Relaxed structures from a DFT study of interstitial Cl in amorphous Ga-Zn oxide (Ga:Zn = 1:1)

They can include metastable forms and reference structures, such as a clean host or a free molecule. Learned potentials proposed many of the starting structures, and made any amorphous part.

A periodic cell (ClGa36O90Zn36, charge -1), relaxed in r2SCAN:
163
Lattice="12.7133 0 0 0 12.7133 0 0 0 12.7133" pbc="T T T"
Zn 3.638 9.045 0.022
Zn 2.614 12.223 0.121
O 2.965 1.525 0.234
Ga 6.918 9.37 0.269
O 9.641 3.638 0.399
Ga 4.482 6.113 0.401
O 5.228 9.889 0.628
O 8.055 10.777 0.592
O 12.496 9.153 0.663
Zn 4.942 1.815 0.797
Ga 1.419 2.383 0.826
O 3 5.077 0.81
O 0.41 6.557 0.757
O 7.004 2.529 1.032
O 5.814 12.664 0.979
Zn 12.385 12.359 1.059
Ga 7.705 12.533 1.123
O 7.53 7.964 1.281
O 10.758 11.377 1.367
O 0.104 1.369 1.549
Ga 6.383 4.183 1.461
O 2.973 8.22 1.681
Zn 9.344 8.277 1.688
Zn 9.539 4.941 1.798
Zn 1.142 7.999 1.799
O 3.169 11.407 1.84
Ga 4.994 11.209 1.917
O 4.797 3.37 2.122
O 5.126 6.427 2.149
O 10.38 6.668 2.054
Ga 11.766 9.891 2.275
O 1.756 3.18 2.46
O 7.58 4.944 2.642
O 0.241 11.211 2.645
Ga 3.131 4.329 2.689
Zn 6.952 6.839 2.711
O 8.261 0.052 2.826
O 10.026 9.543 3.035
Ga 3.787 7.363 3.071
Zn 9.826 11.695 3.146
O 12.581 8.368 3.293
O 6.091 10.76 3.304
Ga 1.919 11.361 3.257
Zn 0.788 1.682 3.444
O 9.905 3.968 3.438
Ga 11.47 6.869 3.531
O 2.756 5.925 3.573
O 5.068 0.677 3.768
Ga 5.152 2.477 3.772
O 12.504 5.383 3.772
O 1.998 0.306 3.99
Zn 6.784 12.444 4.057
Ga 8.249 3.779 4.22
O 3.801 3.521 4.412
Ga 11.461 4.031 4.383
O 7.589 7.647 4.43
O 4.524 8.418 4.354
Zn 6.327 9.228 4.392
O 2.07 9.882 4.368
O 6.77 2.731 4.516
O 12.126 2.374 4.594
Zn 9.408 8.721 4.704
Zn 1.385 5.591 4.907
O 10.518 12.18 4.866
Zn 3.599 0.268 4.996
O 10.648 7.296 5.12
Zn 0.546 8.869 5.149
Zn 10.724 1.27 5.296
Ga 3.558 9.654 5.372
O 9.084 2.385 5.552
O 8.243 4.874 5.716
Ga 7.538 6.527 5.933
O 4.039 11.329 5.886
O 1.223 7.196 5.958
O 7.172 12.438 6.044
Zn 7.334 1.683 6.133
Ga 3.147 3.303 6.094
O 1.503 4.04 6.079
O 11.145 4.57 6.216
O 9.475 9.872 6.196
Zn 11.207 10.967 6.157
O 6.336 9.553 6.311
O 3.571 1.529 6.537
O 12.685 9.921 6.65
Cl 0.477 0.577 6.806
Ga 9.643 3.627 6.818
Zn 10.691 6.423 6.811
O 5.808 6.604 6.773
Zn 5.699 11.372 6.846
O 3.556 8.648 6.997
Zn 8.529 11.391 6.961
Zn 12.695 3.355 7.08
O 4.426 3.857 7.338
Ga 5.391 8.387 7.313
O 10.947 2.276 7.4
O 8.648 6.966 7.365
Ga 2.222 7.415 7.429
Zn 2.425 0.591 7.815
Zn 8.999 8.801 7.797
O 6.794 2.114 7.945
Ga 4.921 5.455 7.975
O 10.48 11.895 7.963
Zn 4.915 2.078 8.061
Zn 0.967 10.284 8.221
O 8.893 4.06 8.433
O 3.152 6.073 8.377
Ga 10.718 0.928 8.603
O 11.481 6.277 8.63
O 8.182 10.352 8.624
O 1.197 8.233 8.747
O 5.261 11.081 8.728
O 0.989 3.667 8.837
Zn 7.876 5.744 8.802
O 2.151 11.644 8.882
O 10.61 8.943 8.95
O 5.857 8.492 9.051
O 3.839 0.981 9.234
Ga 8.019 2.608 9.207
Ga 12.096 7.909 9.229
Ga 10.773 10.712 9.394
O 9.032 1.068 9.467
Ga 2.364 4.713 9.503
O 6.018 5.514 9.474
Ga 3.84 11.783 9.599
Ga 6.681 10.142 9.651
O 11.972 1.009 9.887
O 12.574 10.68 9.938
Ga 10.643 5.373 10.078
Ga 0.111 2.661 10.151
O 9.001 6.239 10.234
O 3.703 3.722 10.291
O 11.224 3.623 10.361
Zn 0.725 12.503 10.364
Zn 5.74 7.289 10.523
Zn 1.953 7.687 10.642
O 1.563 1.592 10.7
O 6.959 11.703 10.739
O 1.738 5.826 10.847
Ga 8.586 12.519 10.767
Ga 3.371 1.943 10.899
O 7.549 3.197 10.854
O 9.958 11.331 10.904
Zn 5.653 3.872 10.964
O 12.536 8.17 11.007
Zn 8.838 7.779 11.234
O 7.153 8.792 11.207
O 3.885 11.838 11.405
O 5.155 1.883 11.528
O 2.242 9.336 11.484
Ga 0.498 9.921 11.691
Zn 5.611 12.668 11.653
O 11.167 5.855 11.798
O 4.337 7.353 11.802
O 0.797 11.716 12.252
O 8.521 0.74 12.391
O 0.58 3.64 12.402
Zn 11.336 3.957 12.351
Ga 8.292 2.604 12.451
O 10.05 8.499 12.511
O 5.867 4.986 12.598
Ga 1.402 5.311 12.604
Ga 11.705 7.443 12.557
Zn 9.878 10.488 12.633

A periodic cell (ClGa36O90Zn36, charge -1), relaxed in HSE06:
163
Lattice="12.7133 0 0 0 12.7133 0 0 0 12.7133" pbc="T T T"
Zn 3.644 9.008 0.032
Zn 2.622 12.229 0.123
O 2.958 1.533 0.231
Ga 6.917 9.361 0.264
O 9.65 3.624 0.396
Ga 4.499 6.096 0.418
O 12.498 9.156 0.645
O 5.231 9.888 0.612
O 8.05 10.77 0.578
O 0.42 6.571 0.744
Zn 4.936 1.806 0.801
Ga 1.422 2.389 0.842
O 3.01 5.078 0.827
O 7.016 2.516 1.026
O 5.812 12.655 0.974
Zn 12.388 12.358 1.057
Ga 7.699 12.522 1.11
O 7.531 7.962 1.28
O 10.765 11.365 1.353
Ga 6.396 4.159 1.468
O 0.113 1.367 1.553
O 2.973 8.222 1.704
Zn 9.352 8.25 1.679
Zn 9.535 4.906 1.816
Zn 1.14 8.005 1.797
O 3.174 11.415 1.845
Ga 4.993 11.196 1.904
O 4.811 3.36 2.129
O 10.357 6.641 2.088
O 5.129 6.426 2.161
Ga 11.767 9.885 2.259
O 1.786 3.162 2.478
O 7.578 4.931 2.647
O 0.252 11.193 2.62
Ga 3.145 4.324 2.699
Zn 6.96 6.827 2.709
O 8.251 0.029 2.811
O 10.031 9.53 3.018
Ga 3.787 7.353 3.077
Zn 9.813 11.671 3.12
O 12.573 8.367 3.284
O 6.074 10.751 3.297
Ga 1.917 11.353 3.252
Zn 0.788 1.675 3.447
O 9.895 3.934 3.455
Ga 11.466 6.872 3.535
O 2.762 5.916 3.577
O 5.061 0.693 3.775
Ga 5.169 2.484 3.783
O 12.489 5.383 3.781
O 1.98 0.285 4.004
Zn 6.766 12.439 4.041
Ga 8.244 3.789 4.244
O 3.836 3.542 4.42
Ga 11.45 4.035 4.392
O 7.581 7.653 4.433
O 4.513 8.409 4.361
Zn 6.307 9.226 4.401
O 2.071 9.876 4.357
O 6.789 2.716 4.518
O 12.113 2.377 4.583
Zn 9.416 8.717 4.698
O 10.534 12.17 4.825
Zn 1.379 5.594 4.904
Zn 3.59 0.277 4.993
O 10.662 7.306 5.126
Zn 0.549 8.872 5.149
Zn 10.687 1.266 5.197
Ga 3.55 9.65 5.365
O 9.089 2.379 5.584
O 8.224 4.889 5.717
Ga 7.526 6.538 5.936
O 4.029 11.324 5.864
O 1.232 7.2 5.957
O 7.16 12.435 6.031
Zn 7.335 1.675 6.147
Ga 3.163 3.319 6.09
O 1.515 4.037 6.069
O 11.134 4.566 6.216
O 9.473 9.88 6.183
Zn 11.197 10.986 6.163
O 6.321 9.558 6.318
O 3.569 1.546 6.533
O 12.702 9.96 6.63
Cl 0.468 0.64 6.813
Ga 9.672 3.598 6.847
Zn 10.668 6.409 6.808
O 5.806 6.623 6.791
Zn 5.675 11.378 6.836
Zn 8.492 11.366 6.949
O 3.548 8.653 6.992
Zn 0.003 3.33 7.07
O 4.429 3.876 7.34
Ga 5.378 8.401 7.324
O 8.641 6.974 7.362
Ga 2.225 7.417 7.426
O 10.962 2.305 7.457
Zn 2.416 0.622 7.819
Zn 9.016 8.81 7.79
O 6.782 2.087 7.959
Ga 4.921 5.469 7.985
O 10.49 11.902 7.968
Zn 4.902 2.096 8.064
Zn 0.969 10.297 8.215
O 8.864 4.039 8.423
O 3.149 6.078 8.379
Ga 10.717 0.928 8.608
O 11.477 6.289 8.635
O 8.16 10.344 8.612
O 1.194 8.236 8.734
O 5.257 11.121 8.725
O 1.001 3.678 8.838
Zn 7.891 5.735 8.805
O 10.635 8.967 8.918
O 2.147 11.666 8.872
O 5.798 8.531 9.069
O 3.825 1.001 9.237
Ga 8.009 2.591 9.209
Ga 12.098 7.919 9.213
Ga 10.793 10.723 9.392
O 9.031 1.061 9.469
Ga 2.37 4.717 9.514
O 6.023 5.535 9.472
Ga 6.664 10.157 9.639
Ga 3.829 11.807 9.589
O 11.971 1.011 9.89
O 12.585 10.683 9.943
Ga 0.109 2.661 10.124
Ga 10.666 5.388 10.09
O 9.018 6.232 10.233
O 3.709 3.725 10.291
O 11.25 3.643 10.37
Zn 0.725 12.515 10.375
Zn 5.74 7.302 10.526
Zn 1.932 7.69 10.624
O 1.556 1.615 10.704
O 6.958 11.699 10.735
Ga 8.585 12.51 10.761
Ga 3.365 1.952 10.905
O 7.549 3.176 10.857
O 1.757 5.825 10.862
O 9.952 11.32 10.89
Zn 5.658 3.863 10.982
O 12.539 8.178 10.987
O 7.154 8.775 11.207
Zn 8.827 7.752 11.261
O 3.876 11.854 11.39
O 5.145 1.882 11.535
O 2.245 9.321 11.494
Zn 5.606 12.665 11.649
Ga 0.515 9.927 11.689
O 11.171 5.865 11.807
O 4.355 7.334 11.827
O 0.804 11.718 12.249
O 8.52 0.728 12.384
O 0.589 3.659 12.45
Zn 11.349 3.963 12.355
Ga 8.303 2.592 12.45
Ga 11.725 7.454 12.536
O 10.059 8.487 12.513
O 5.876 4.971 12.617
Ga 1.418 5.316 12.618
Zn 9.873 10.482 12.624

A periodic cell (Ga36O90Zn36), relaxed in r2SCAN:
162
Lattice="12.7133 0 0 0 12.7133 0 0 0 12.7133" pbc="T T T"
Zn 3.651 9.019 0.053
Zn 2.616 12.268 0.196
O 3.03 1.531 0.319
Ga 6.91 9.347 0.289
Ga 4.522 6.116 0.438
O 9.672 3.588 0.466
O 8.056 10.747 0.596
O 12.511 9.13 0.693
O 5.226 9.887 0.663
Zn 4.977 1.815 0.837
Ga 1.468 2.384 0.836
O 3.03 5.083 0.832
O 0.419 6.53 0.798
O 5.825 12.643 0.974
O 7.022 2.512 1.05
Zn 12.364 12.363 1.09
Ga 7.714 12.502 1.112
O 7.538 7.941 1.292
O 10.753 11.355 1.369
Ga 6.443 4.182 1.469
O 0.141 1.371 1.552
Zn 9.356 8.232 1.705
O 2.965 8.267 1.728
Zn 9.568 4.884 1.872
Zn 1.145 7.97 1.85
Ga 4.979 11.219 1.931
O 3.16 11.478 1.929
O 4.841 3.43 2.148
O 10.376 6.626 2.108
O 5.133 6.483 2.185
Ga 11.761 9.869 2.292
O 1.782 3.186 2.482
Ga 3.15 4.355 2.703
O 7.608 4.937 2.686
Zn 6.971 6.83 2.741
O 0.216 11.204 2.662
O 8.261 0.029 2.819
O 10.021 9.52 3.043
Ga 3.791 7.411 3.111
Zn 9.821 11.666 3.145
O 12.572 8.348 3.327
Ga 1.872 11.358 3.305
Zn 0.79 1.69 3.432
O 6.008 10.81 3.378
O 9.933 3.917 3.529
O 2.765 5.954 3.583
Ga 11.476 6.836 3.571
O 5.065 0.764 3.671
Ga 5.213 2.569 3.793
O 12.512 5.352 3.822
Zn 6.766 12.512 4.024
O 1.85 0.259 4.167
Ga 8.274 3.793 4.307
O 3.822 3.555 4.436
O 4.494 8.474 4.421
Zn 6.302 9.242 4.392
O 2.054 9.874 4.386
Ga 11.505 3.987 4.457
O 7.568 7.691 4.464
O 6.838 2.675 4.552
O 12.175 2.326 4.671
Zn 9.429 8.686 4.705
Zn 3.614 0.368 4.809
Zn 1.402 5.638 4.918
O 10.522 12.142 4.859
O 10.655 7.27 5.159
Zn 0.512 8.887 5.18
Zn 10.74 1.218 5.272
Ga 3.507 9.709 5.434
O 9.129 2.337 5.686
O 8.207 4.896 5.762
Ga 7.531 6.547 5.955
O 1.244 7.232 5.98
O 3.793 11.474 6.02
O 7.001 12.458 6.024
Ga 3.137 3.342 6.106
O 1.516 4.115 6.136
Zn 7.354 1.671 6.222
O 9.435 9.821 6.22
Zn 11.105 10.971 6.249
O 11.179 4.554 6.29
O 6.254 9.699 6.32
O 3.451 1.536 6.463
O 12.706 10.019 6.631
Zn 10.63 6.396 6.85
O 5.798 6.666 6.773
Zn 8.077 11.037 6.759
Ga 9.804 3.487 6.945
Zn 5.51 11.5 6.908
O 3.55 8.712 7.049
Zn 0.031 3.565 7.241
O 4.463 3.861 7.309
Ga 5.39 8.443 7.331
Zn 2.715 0.12 7.405
O 11.184 2.195 7.434
O 8.651 6.97 7.399
Ga 2.25 7.422 7.447
Zn 9.078 8.777 7.901
O 6.774 2.117 8.011
Ga 4.957 5.467 7.963
O 10.794 11.899 8.048
Zn 4.879 2.147 8.151
Zn 0.922 10.213 8.27
O 3.193 6.081 8.384
O 8.975 3.999 8.484
O 8.142 10.327 8.597
Ga 10.8 0.916 8.686
O 11.474 6.234 8.664
O 2.117 11.672 8.747
Zn 7.917 5.697 8.803
O 1.206 8.207 8.771
O 5.187 11.05 8.763
O 1.033 3.698 8.939
O 10.705 8.957 8.962
O 5.853 8.488 9.067
O 3.868 0.947 9.215
Ga 8.035 2.572 9.249
Ga 12.121 7.838 9.285
O 9.078 1.039 9.464
Ga 2.438 4.733 9.543
O 6.056 5.502 9.46
Ga 10.894 10.715 9.453
Ga 3.78 11.802 9.634
Ga 6.665 10.127 9.667
O 12.052 1.038 9.968
O 12.678 10.673 10.031
Ga 10.639 5.335 10.124
O 3.784 3.695 10.248
Ga 0.182 2.689 10.277
O 9.004 6.213 10.258
O 11.246 3.6 10.406
Zn 5.759 7.266 10.531
Zn 0.758 12.522 10.455
Zn 1.994 7.692 10.672
O 6.955 11.69 10.728
O 1.623 1.588 10.815
Ga 8.598 12.481 10.753
Ga 3.431 1.915 10.877
O 7.595 3.189 10.891
O 1.807 5.831 10.887
O 9.966 11.288 10.908
Zn 5.702 3.863 10.995
O 12.58 8.138 11.045
O 7.151 8.768 11.227
Zn 8.816 7.72 11.305
O 3.84 11.875 11.429
O 5.188 1.875 11.545
O 2.285 9.347 11.494
Zn 5.609 12.651 11.657
O 11.173 5.836 11.834
O 4.365 7.344 11.827
Ga 0.545 9.911 11.762
O 0.823 11.711 12.324
O 8.53 0.706 12.381
O 0.61 3.633 12.397
Zn 11.348 3.947 12.399
Ga 8.328 2.569 12.483
O 10.064 8.463 12.535
O 5.911 5 12.62
Ga 1.43 5.312 12.631
Ga 11.726 7.423 12.581
Zn 9.879 10.451 12.642
